Relaxed structures: I4/mmm CsAuCl3(100) on P42/nmc ZrO2(001)

1 cell of CsAuCl3(100) on 6 of ZrO2(001), with [010] along [100]; the film is strained by +0.1% and −1.8% in the plane and +1.2% along its normal. The learned potential PET-MAD placed the film on the substrate, for up to three pairs of terminations. DFT then relaxed up to 6 Å on each side of the interface, with the rest of the substrate held and the rest of the film rigid, and the same atoms of each slab alone.

The interface (14 Au, 42 Cl, 14 Cs, 84 O and 42 Zr atoms), relaxed in r2SCAN+rVV10:
196
Lattice="7.1917 0 0 0 10.7875 0 0 0 57.6" pbc="T T F"
O 1.779 0.008 6.569
O 5.375 0.008 6.569
O 1.779 3.604 6.569
O 5.375 3.604 6.569
O 1.779 7.199 6.569
O 5.375 7.199 6.569
Zr 1.781 1.804 7.517
Zr 5.377 1.804 7.517
Zr 1.781 5.4 7.517
Zr 5.377 5.4 7.517
Zr 1.781 8.995 7.517
Zr 5.377 8.995 7.517
O 3.58 1.808 8.454
O 7.176 1.808 8.454
O 3.58 5.404 8.454
O 7.176 5.404 8.454
O 3.58 9 8.454
O 7.176 9 8.454
O 1.781 0.009 9.187
O 5.377 0.009 9.187
O 1.781 3.605 9.187
O 5.377 3.605 9.187
O 1.781 7.201 9.187
O 5.377 7.201 9.187
Zr 3.577 0.001 10.157
Zr 7.173 0.001 10.157
Zr 3.577 3.597 10.157
Zr 7.173 3.597 10.157
Zr 3.577 7.193 10.157
Zr 7.173 7.193 10.157
O 3.589 1.799 11.162
O 7.185 1.799 11.162
O 3.589 5.395 11.162
O 7.185 5.395 11.162
O 3.589 8.991 11.162
O 7.185 8.991 11.162
O 1.796 0 11.767
O 5.392 0 11.767
O 1.796 3.596 11.767
O 5.392 3.596 11.767
O 1.796 7.192 11.767
O 5.392 7.192 11.767
Zr 1.798 1.798 12.776
Zr 5.394 1.798 12.776
Zr 1.798 5.394 12.776
Zr 5.394 5.394 12.776
Zr 1.798 8.99 12.776
Zr 5.394 8.99 12.776
O 0 1.798 13.817
O 3.596 1.798 13.817
O 0 5.394 13.817
O 3.596 5.394 13.817
O 0 8.99 13.817
O 3.596 8.99 13.817
O 1.798 0 14.336
O 5.394 0 14.336
O 1.798 3.596 14.336
O 5.394 3.596 14.336
O 1.798 7.192 14.336
O 5.394 7.192 14.336
Zr 0 0 15.377
Zr 3.596 0 15.377
Zr 0 3.596 15.377
Zr 3.596 3.596 15.377
Zr 0 7.192 15.377
Zr 3.596 7.192 15.377
O 0 1.798 16.418
O 3.596 1.798 16.418
O 0 5.394 16.418
O 3.596 5.394 16.418
O 0 8.99 16.418
O 3.596 8.99 16.418
O 1.798 0 16.936
O 5.394 0 16.936
O 1.798 3.596 16.936
O 5.394 3.596 16.936
O 1.798 7.192 16.936
O 5.394 7.192 16.936
Zr 1.798 1.798 17.978
Zr 5.394 1.798 17.978
Zr 1.798 5.394 17.978
Zr 5.394 5.394 17.978
Zr 1.798 8.99 17.978
Zr 5.394 8.99 17.978
O 0.001 1.797 18.995
O 3.597 1.796 18.999
O 3.593 5.404 18.99
O 7.189 5.399 18.996
O 3.593 8.977 18.99
O 7.189 8.982 18.996
O 1.773 3.603 19.579
O 5.368 3.602 19.574
O 1.788 7.19 19.609
O 5.388 7.19 19.608
O 1.773 10.777 19.58
O 5.369 10.777 19.574
Zr 3.589 -0.001 20.58
Zr 3.589 3.588 20.581
Zr 7.182 3.594 20.583
Zr 0.02 7.188 20.597
Zr 3.616 7.188 20.586
Zr 7.182 10.781 20.584
O 3.259 1.793 21.538
O 6.85 1.794 21.525
O 3.412 5.389 21.546
O 3.412 8.987 21.546
O 7.011 5.39 21.562
O 7.011 8.985 21.562
O 1.474 0.027 22.321
O 5.09 0.015 22.304
O 1.475 3.56 22.319
O 5.089 3.573 22.304
O 1.421 7.188 22.418
O 5.02 7.188 22.413
Zr 5.47 1.794 23.224
Zr 1.869 1.794 23.254
Zr 1.228 5.351 23.295
Zr 4.806 5.351 23.288
Zr 1.228 9.024 23.296
Zr 4.807 9.023 23.289
O 0.02 1.795 24.233
O 3.643 1.793 24.204
O 3.051 5.082 24.153
O 6.648 5.083 24.212
O 3.052 9.289 24.154
O 6.649 9.287 24.214
Cl 1.22 7.182 25.591
Cl 4.843 7.182 25.586
Au 3.01 1.778 27.044
Au 3.033 7.174 27.104
Cl 3.008 4.072 27.186
Cs 6.632 4.35 27.155
Cs 6.633 9.989 27.166
Cl 3.011 10.272 27.192
Cl 1.408 7.167 28.791
Cl 4.658 7.167 28.79
Cl 1.095 1.775 29.169
Cl 4.971 1.775 29.167
Au 6.625 1.772 30.819
Cs 3.026 4.436 30.8
Cl 6.621 4.857 30.798
Au 6.622 7.166 30.77
Cl 6.621 9.474 30.803
Cs 3.026 9.895 30.802
Cl 1.082 1.77 32.488
Cl 4.966 1.77 32.488
Cl 1.37 7.164 32.853
Cl 4.677 7.164 32.853
Au 3.023 1.77 34.525
Cl 3.019 4.088 34.525
Cs 6.619 4.458 34.524
Au 3.024 7.164 34.525
Cs 6.62 9.87 34.525
Cl 3.028 10.24 34.525
Cl 1.37 7.164 36.197
Cl 4.678 7.164 36.196
Cl 1.081 1.771 36.562
Cl 4.966 1.77 36.562
Au 6.62 1.77 38.234
Cs 3.025 4.476 38.234
Cl 6.624 4.846 38.234
Au 6.619 7.164 38.234
Cl 6.615 9.482 38.233
Cs 3.023 9.851 38.233
Cl 1.082 1.77 39.905
Cl 4.966 1.77 39.905
Cl 1.37 7.164 40.271
Cl 4.677 7.164 40.271
Au 3.023 1.77 41.942
Cl 3.019 4.088 41.942
Cs 6.619 4.458 41.942
Au 3.024 7.164 41.943
Cs 6.62 9.87 41.943
Cl 3.028 10.24 41.942
Cl 1.37 7.164 43.614
Cl 4.678 7.164 43.614
Cl 1.081 1.771 43.98
Cl 4.966 1.77 43.98
Au 6.619 1.767 45.657
Cs 3.027 4.468 45.666
Cl 6.624 4.851 45.672
Au 6.619 7.163 45.69
Cl 6.611 9.475 45.672
Cs 3.021 9.859 45.665
Cl 1.064 1.77 47.343
Cl 4.976 1.768 47.336
Cl 1.408 7.167 47.751
Cl 4.636 7.168 47.751
Cs 6.616 4.568 49.29
Cs 6.619 9.769 49.294
Au 3.022 7.164 49.445
Au 3.019 1.771 49.487
Cl 3.014 4.053 49.532
Cl 3.024 10.277 49.533
Cl 1.313 7.161 51.023
Cl 4.728 7.168 51.029

The strained slab of I4/mmm CsAuCl3(100) alone (14 Au, 42 Cl and 14 Cs atoms), relaxed in r2SCAN+rVV10:
70
Lattice="7.1917 0 0 0 10.7875 0 0 0 40.32" pbc="T T F"
Cl 1.324 7.152 7.383
Cl 4.688 7.154 7.38
Au 3.006 1.76 8.931
Cl 3.003 4.04 8.922
Cl 3.01 10.269 8.914
Au 3.007 7.154 8.974
Cs 6.601 4.567 9.101
Cs 6.605 9.743 9.098
Cl 1.385 7.155 10.656
Cl 4.629 7.155 10.655
Cl 1.054 1.757 11.078
Cl 4.962 1.759 11.079
Au 6.604 1.758 12.744
Cs 3.009 4.455 12.718
Cl 6.605 4.841 12.725
Au 6.604 7.153 12.728
Cl 6.603 9.464 12.725
Cs 3.008 9.851 12.72
Cl 1.067 1.759 14.413
Cl 4.951 1.759 14.413
Cl 1.355 7.153 14.778
Cl 4.662 7.153 14.778
Au 3.008 1.759 16.45
Cl 3.004 4.077 16.45
Cs 6.604 4.446 16.449
Cl 3.013 10.229 16.45
Au 3.009 7.153 16.45
Cs 6.605 9.859 16.45
Cl 1.355 7.152 18.122
Cl 4.663 7.152 18.122
Cl 1.066 1.759 18.487
Cl 4.951 1.759 18.487
Au 6.605 1.759 20.159
Cs 3.01 4.465 20.159
Cl 6.609 4.835 20.159
Au 6.604 7.153 20.159
Cl 6.6 9.47 20.159
Cs 3.008 9.84 20.158
Cl 1.067 1.759 21.83
Cl 4.951 1.759 21.83
Cl 1.355 7.153 22.196
Cl 4.662 7.153 22.196
Au 3.008 1.759 23.867
Cl 3.004 4.077 23.867
Cs 6.604 4.446 23.867
Au 3.009 7.153 23.868
Cs 6.605 9.859 23.868
Cl 3.013 10.229 23.867
Cl 1.355 7.152 25.539
Cl 4.663 7.152 25.539
Cl 1.066 1.759 25.905
Cl 4.951 1.759 25.905
Au 6.604 1.756 27.582
Cs 3.012 4.457 27.591
Cl 6.609 4.84 27.597
Au 6.604 7.152 27.615
Cl 6.596 9.463 27.597
Cs 3.006 9.848 27.59
Cl 1.049 1.759 29.268
Cl 4.961 1.756 29.261
Cl 1.393 7.156 29.676
Cl 4.621 7.157 29.676
Cs 6.601 4.556 31.215
Cs 6.604 9.758 31.22
Au 3.004 1.76 31.412
Au 3.007 7.153 31.37
Cl 2.999 4.042 31.457
Cl 3.009 10.265 31.459
Cl 1.298 7.149 32.948
Cl 4.713 7.157 32.954
